Relaxed structures from a DFT study of a Ga dangling bond (backed by two As and one O) near the interface of Al2O3 on Ga-terminated GaAs(001)

They can include metastable forms and reference structures, such as a clean host or a free molecule. Learned potentials proposed many of the starting structures, and made any amorphous part.

A periodic cell (Al112As96Ga112H3O190, charge -1), relaxed in HSE06:
513
Lattice="11.3358 11.3358 0 -11.3358 11.3358 0 -0.0466 0.1965 31.2178" pbc="T T T"
Ga 8.665 8.692 0.146
O 1.728 4.08 0.233
Ga -2.67 8.693 0.153
Ga -8.766 8.824 0.216
Ga 2.573 8.82 0.223
Ga 8.166 14.08 0.249
O 1.734 15.424 0.237
Ga 0.135 11.25 0.317
Ga -11.202 11.251 0.31
Ga -3.173 14.089 0.258
Ga -5.538 16.84 0.32
Ga 5.804 16.839 0.321
Ga -6.076 11.809 0.482
Ga 5.264 11.805 0.475
Ga 2.859 2.904 0.969
Ga 2.863 14.24 0.964
As -1.521 4.29 1.379
As -1.519 15.631 1.381
As 1.256 7.15 1.465
As -4.266 7.264 1.488
As 7.068 7.264 1.484
As 1.258 18.49 1.463
As -1.441 10.047 1.739
As 9.893 10.047 1.732
As -7.238 10.054 1.697
As 4.1 10.055 1.698
As -9.995 12.666 1.913
As 1.345 12.669 1.913
As -4.375 12.8 1.87
As 6.963 12.795 1.866
As 4.37 15.774 1.949
As 4.368 4.439 1.951
Ga -2.872 5.734 2.918
Ga -2.873 17.073 2.918
Ga -0.118 2.963 2.986
Ga 2.69 5.843 3.03
Ga -5.727 8.604 2.997
Ga 5.61 8.605 2.998
Ga -0.116 14.301 2.986
Ga 2.691 17.178 3.025
Ga -0.038 19.864 3.05
Ga -0.037 8.526 3.054
Ga -2.888 11.377 3.188
Ga 8.448 11.374 3.185
Ga -8.548 11.344 3.296
Ga 2.791 11.346 3.298
Ga -5.639 14.299 3.329
Ga 5.701 14.296 3.325
As 1.328 4.345 4.443
As -1.483 7.115 4.445
As 1.33 15.684 4.443
As -1.482 18.454 4.442
As -1.491 1.555 4.499
As -7.173 7.222 4.452
As 4.163 7.224 4.456
As -4.336 9.954 4.526
As 7.002 9.953 4.527
As -1.49 12.893 4.5
As -4.198 4.424 4.565
As 1.328 9.916 4.581
As -7.131 12.84 4.613
As 4.209 12.841 4.614
As -4.199 15.763 4.566
As 1.325 21.251 4.58
Ga 2.734 2.942 5.936
Ga -0.064 5.74 5.908
Ga -5.745 5.797 5.889
Ga 5.591 5.798 5.893
Ga -2.891 8.529 5.908
Ga 8.448 8.529 5.909
Ga -0.075 11.429 5.909
Ga 11.258 11.428 5.908
Ga 2.737 14.282 5.935
Ga -0.063 17.08 5.907
Ga -2.86 2.941 5.975
Ga 2.79 8.569 5.98
Ga -5.708 11.405 5.984
Ga 5.631 11.405 5.985
Ga -2.86 14.279 5.976
Ga 2.789 19.903 5.976
As 1.337 1.491 7.349
As 4.192 4.358 7.317
As -1.482 9.988 7.313
As 9.854 9.989 7.316
As 1.343 12.831 7.348
As 4.192 15.697 7.319
As -1.451 4.339 7.378
As 1.355 7.144 7.354
As -4.329 7.163 7.356
As 7.012 7.164 7.357
As -7.144 9.995 7.379
As 4.197 9.998 7.383
As -4.292 12.85 7.364
As 7.046 12.85 7.367
As -1.449 15.68 7.376
As 1.354 18.485 7.355
Ga -0.069 2.897 8.789
Ga -2.908 5.736 8.774
Ga 2.786 5.748 8.769
Ga -5.722 8.59 8.795
Ga -0.056 8.593 8.763
Ga 5.617 8.587 8.796
Ga -8.573 11.41 8.782
Ga -2.871 11.409 8.754
Ga 2.77 11.418 8.783
Ga 8.463 11.405 8.759
Ga -0.063 14.242 8.785
Ga -5.74 14.268 8.762
Ga 5.596 14.269 8.761
Ga -2.904 17.075 8.779
Ga 2.79 17.095 8.77
Ga -0.055 19.932 8.768
As 1.368 4.317 10.155
As -1.494 7.175 10.165
As 4.188 7.172 10.197
As -4.283 10.012 10.173
As 1.366 9.992 10.212
As 7.052 10.01 10.18
As -7.143 12.826 10.169
As -1.475 12.81 10.198
As 4.201 12.833 10.181
As 9.855 12.804 10.21
As -4.317 15.659 10.207
As 1.373 15.666 10.153
As 7.011 15.665 10.209
As -1.487 18.515 10.171
As 4.176 18.53 10.208
As 1.355 21.334 10.227
Ga -0.05 5.75 11.542
Ga 2.747 2.884 11.572
Ga -5.724 5.796 11.617
Ga 5.607 5.767 11.624
Ga -2.89 8.593 11.61
Ga 8.439 8.583 11.617
Ga -5.691 11.427 11.587
Ga -0.043 11.422 11.638
Ga 5.635 11.411 11.601
Ga -2.921 14.198 11.626
Ga 2.76 14.248 11.571
Ga 8.395 14.189 11.625
Ga -0.035 17.099 11.552
Ga 2.784 8.57 11.661
Ga 11.279 11.418 11.668
Ga 2.776 19.931 11.691
As -1.46 4.303 12.921
As 4.154 4.299 12.94
As -1.433 15.648 12.922
As 1.336 7.109 13.024
As 7.007 7.215 13.043
As -4.346 7.254 13.049
As -7.076 10.05 13.038
As -1.442 9.967 13.037
As 4.267 9.991 13.034
As 1.389 12.854 13.036
As 4.143 15.699 12.95
As 1.361 1.523 13.068
As 9.859 9.968 13.065
As -4.336 12.798 13.09
As 6.981 12.797 13.108
As 1.323 18.468 13.059
Ga -2.859 5.747 14.263
Ga -2.866 17.04 14.291
Ga 2.745 5.637 14.41
Ga 2.88 11.453 14.409
Ga -5.814 14.289 14.432
Ga -0.033 14.321 14.421
Ga 5.477 14.303 14.404
Ga -0.102 2.966 14.452
Ga -0.001 8.576 14.477
Ga -2.877 11.33 14.469
Ga 8.398 11.297 14.515
Ga -8.451 11.498 14.457
Ga 2.799 17.07 14.464
Ga -0.05 19.914 14.518
Ga 5.572 8.557 14.592
Ga -5.751 8.659 14.593
As -4.386 4.468 15.617
As -4.367 15.773 15.664
As 4.217 6.903 15.813
As -1.479 7.055 15.794
As 1.632 9.9 15.783
As -9.766 9.957 15.787
As -1.405 12.809 15.764
As 9.816 12.82 15.825
As 4.093 12.964 15.946
As -1.518 18.368 15.856
As 4.024 18.604 15.886
As 1.308 4.309 15.955
As -7.22 12.991 16.006
As 1.38 15.659 15.95
As 7.061 9.918 16.1
As -4.195 9.985 16.075
Ga -3.06 14.205 16.866
Ga 8.124 14.194 16.925
Ga -11.141 11.518 16.973
Ga 0.254 11.488 16.957
Ga -5.675 5.961 17.079
Ga 5.722 11.674 17.219
Ga -5.487 11.752 17.225
Ga 0.111 5.991 17.346
Ga 2.818 8.172 17.31
Ga 0.184 17.322 17.329
Ga -2.981 8.107 17.376
Ga -3.197 19.278 17.395
Ga -5.889 16.704 17.503
Ga 2.336 2.727 17.596
Ga 2.389 14.019 17.561
Ga 2.669 19.947 17.716
O -4.597 7.316 17.927
O 1.023 7.629 17.862
O -4.279 13.101 17.89
O 6.88 13.085 17.919
O 0.929 19.018 17.923
O 6.583 7.181 18.001
O -10.074 12.568 18.173
O 1.286 12.578 18.178
H 5.048 16.357 18.171
O -0.272 10.492 18.42
O -2.534 14.997 18.432
O -0.168 21.73 18.436
O -2.757 3.663 18.496
O 4.626 11.123 18.629
O -7.003 8.402 18.701
O 4.13 8.358 18.651
O -6.495 11.242 18.702
O -1.71 8.079 18.803
Al -0.236 20.023 18.809
O -0.184 5.07 18.925
Al 0.126 8.824 18.874
O -0.007 16.419 18.934
O -1.896 19.305 18.881
O 2.703 3.894 19.011
O 2.885 15.107 18.996
O -8.991 10.016 19.198
O 1.927 9.906 19.445
Al -10.218 11.297 19.542
Al 7.441 13.748 19.534
Al -3.734 13.781 19.49
Al 5.799 7.612 19.576
Al -5.377 7.733 19.558
Al 0.977 11.394 19.593
Al -1.427 3.866 19.71
Al -1.254 15.216 19.679
Al 3.621 9.601 19.806
Al -7.3 9.792 19.807
Al -6.983 15.421 19.989
Al 1.274 4.728 20.107
Al 5.165 11.868 20.069
Al -6.091 12.166 20.108
O -4.854 15.106 20.094
Al 4.344 15.068 20.128
O 6.252 15.104 20.121
Al 1.447 16.084 20.128
O 4.899 6.07 20.248
O 0.241 3.137 20.338
O 1.798 6.559 20.314
O -3.821 6.991 20.32
O 6.863 11.972 20.304
O -4.381 12.112 20.338
O 9.034 13.602 20.33
O -2.166 13.671 20.337
O 1.997 17.908 20.294
O -6.154 6.287 20.426
O 0.378 14.524 20.374
O -3.978 18.209 20.426
Al -2.28 7.759 20.502
O 6.083 9.227 20.509
O -5.255 9.357 20.484
O -6.982 13.609 20.644
Al -2.443 18.988 20.594
O 0.035 19.922 20.582
O -0.085 8.559 20.651
O 4.356 13.346 20.68
Al -4.265 5.33 20.781
O -0.47 11.308 20.808
O 10.894 11.272 20.78
Al -4.043 16.507 20.834
O -2.401 4.878 20.885
O -2.219 16.266 20.865
O -9.485 12.241 20.98
O 1.811 12.256 21.033
Al 3.592 18.119 21.015
Al 3.402 6.609 21.052
O 8.765 9.338 21.117
O -2.583 9.401 21.113
O 3.745 8.364 21.176
O -7.556 8.547 21.213
Al 7.338 10.436 21.225
Al -3.982 10.531 21.228
O 4.161 10.845 21.158
O -7.038 11.078 21.186
O 3.196 15.923 21.244
O 3.086 4.66 21.265
Al 9.71 12.438 21.35
Al -1.606 12.495 21.4
Al 0.671 18.421 21.401
Al 0.51 7.024 21.464
Al -0.937 9.824 21.625
Al -0.904 21.11 21.581
Al 0.86 2.203 21.652
O 0.238 5.237 21.664
Al 0.906 13.591 21.722
O 0.391 16.651 21.666
Al 3.368 12.37 21.804
Al -7.951 12.574 21.796
O -1.442 7.118 22.069
O -1.412 18.477 22.059
Al 4.994 9.229 22.189
O 8.541 11.553 22.226
Al -6.307 9.321 22.262
O -2.759 11.596 22.268
Al -1.429 5.246 22.388
Al -1.282 16.617 22.393
O -4.569 5.251 22.542
O -4.559 16.532 22.54
O -0.597 1.827 22.619
O -0.563 13.207 22.654
O 2.144 2.744 22.788
O 6.443 10.304 22.849
O 3.522 6.503 22.935
O -4.855 10.36 22.867
O 2.153 14.126 22.86
O 3.552 17.893 22.886
Al 2.991 4.473 23.021
O -5.303 7.91 23.045
O 6.009 7.852 23.035
Al 2.995 15.843 23.016
O 1.085 19.047 23.014
O 1.031 7.648 23.052
O -2.346 3.842 23.337
Al -5.938 6.214 23.303
Al 5.389 6.161 23.316
O 6.654 13.449 23.255
O -4.644 13.45 23.285
O -2.292 15.211 23.332
O -0.582 21.019 23.323
O -0.582 9.706 23.352
O 3.99 12.133 23.433
O -7.362 12.23 23.452
Al -4.084 15.134 23.523
Al 7.2 15.143 23.491
O -7.591 9.433 23.636
O 3.699 9.372 23.592
O -6.697 15.687 23.62
O 4.641 15.72 23.602
Al -0.706 7.594 23.844
Al 2.642 7.882 23.786
Al -3.676 11.702 23.782
Al 7.642 11.674 23.752
Al -0.659 18.97 23.813
Al 2.681 19.271 23.778
Al -1.515 2.448 23.997
O -0.745 5.805 24.034
Al -1.487 13.815 24.035
O -0.659 17.174 24.028
Al -4.2 8.886 24.094
Al 7.098 8.866 24.073
O -9.857 12.033 24.263
O 1.503 12.028 24.282
Al 5.316 12.945 24.254
Al -6.001 12.971 24.276
O 2.033 4.421 24.548
Al 0.384 10.681 24.492
Al -8.261 10.924 24.45
Al 3.077 10.864 24.459
Al 0.374 22.01 24.468
Al 1.527 2.571 24.592
O -3.092 10.205 24.596
O 8.222 10.179 24.565
Al 1.554 13.934 24.624
O 2.051 15.812 24.566
O -2.563 7.822 24.688
O -2.556 19.142 24.685
O 8.744 12.718 24.837
O -2.569 12.748 24.867
O -0.191 3.072 24.951
O -9.574 9.721 25.02
O 1.755 9.698 25.041
O -0.161 14.439 24.982
O -6.046 6.297 25.061
O 5.302 6.272 25.075
O -4.917 11.849 25.225
O 6.406 11.837 25.205
O -4.512 15.547 25.168
O 6.793 15.537 25.155
Al -0.488 4.786 25.396
Al -6.325 15.789 25.408
Al 4.991 15.798 25.379
Al -0.442 16.161 25.403
O 2.317 7.174 25.475
Al -1.847 9.386 25.506
O -6.647 13.989 25.531
O 4.635 13.981 25.478
O 2.345 18.544 25.462
Al -1.863 20.715 25.484
O -0.323 8.162 25.583
O 6.098 8.949 25.621
O -5.221 8.965 25.631
O -0.305 19.519 25.56
O -0.727 10.781 25.842
O -0.744 22.117 25.812
O -7.349 11.41 25.93
O 3.985 11.387 25.929
Al 2.235 5.446 26.001
Al 2.262 16.825 26.016
Al 1.329 8.456 26.23
Al 1.342 19.817 26.213
O -1.957 5.119 26.343
Al -5.487 7.337 26.328
Al 5.853 7.324 26.334
O -1.93 16.47 26.329
O 2.021 2.299 26.362
Al -5.693 10.534 26.366
Al 5.643 10.52 26.362
Al -3.55 12.495 26.431
Al 7.781 12.488 26.409
O 2.024 13.639 26.383
Al -2.378 7.101 26.5
Al -2.371 18.439 26.488
O 3.749 4.868 26.64
Al -7.638 13.073 26.598
Al 3.696 13.056 26.588
O 3.769 16.216 26.643
Al -3.747 4.567 26.7
O 0.617 5.215 26.722
Al -3.724 15.912 26.718
O 0.643 16.59 26.742
O -4.002 6.503 26.802
O -3.991 17.842 26.815
O 7.916 14.116 27.038
O -2.455 8.909 27.102
O -3.416 14.122 27.055
O -2.454 20.251 27.089
Al 10.526 11.079 27.541
O -6.718 7.242 27.584
O 4.614 7.234 27.582
Al -0.807 11.084 27.567
O -4.664 11.5 27.62
O 6.673 11.491 27.603
O 2.085 20.356 27.746
Al 0.856 2.294 27.757
O 2.081 9.009 27.756
O -6.513 9.849 27.841
O 4.826 9.837 27.84
O -2.27 12.018 27.813
O 9.064 12.014 27.796
Al 0.857 13.633 27.775
O -5.289 15.872 27.793
O 6.058 15.863 27.805
O -0.667 3.153 27.983
O -1.398 6.908 27.994
O -10.649 11.887 28.007
O 0.689 11.892 28.031
O -0.661 14.503 27.995
O -1.389 18.256 27.984
Al -0.944 5.165 28.089
Al -0.927 16.519 28.085
O -6.991 13.021 28.214
O 4.35 13.013 28.2
Al 4.504 5.538 28.252
Al 4.522 16.88 28.258
Al -2.326 2.653 28.422
Al -7.592 8.547 28.38
Al 3.743 8.538 28.383
Al -2.321 14.002 28.434
O -0.328 9.697 28.518
O -0.33 21.037 28.504
O -2.712 15.861 28.737
O -2.7 4.504 28.76
Al -1.676 8.541 28.76
Al -6.498 11.327 28.758
Al 4.836 11.317 28.754
Al -1.677 19.883 28.751
Al -9.916 10.357 28.902
Al 1.424 10.352 28.911
O 1.853 2.83 29.106
O 3.039 5.366 29.116
O 1.861 14.171 29.116
O 3.055 16.701 29.12
Al -3.641 11.459 29.215
Al 7.695 11.453 29.202
Al -4.375 4.862 29.287
O -8.315 11.293 29.275
O 3.025 11.293 29.273
Al -4.389 16.205 29.279
Al -8.207 13.05 29.523
Al 3.139 13.052 29.517
O 0.1 5.341 29.568
O 0.108 16.686 29.571
O -5.634 6.041 29.73
O 5.682 6.036 29.729
O -2.915 9.845 29.716
O 8.42 9.84 29.705
Al 1.711 4.567 29.777
Al 1.721 15.912 29.781
O -3.041 13.192 29.882
O 8.291 13.179 29.872
O -7.825 8.478 30.056
O 3.514 8.479 30.06
O -5.328 11.458 30.08
O 6.009 11.452 30.07
H -0.563 0.967 30.401
H -0.567 12.299 30.408
O -1.554 7.72 30.463
O -1.553 19.058 30.457
O 1.184 10.149 30.697
O 1.177 21.483 30.689
O -4.425 15.571 30.914
O 6.908 15.562 30.92
O -7.408 13.302 31.047
O 3.936 13.301 31.042
Ga -0.477 6.252 31.124
Ga -0.474 17.595 31.125
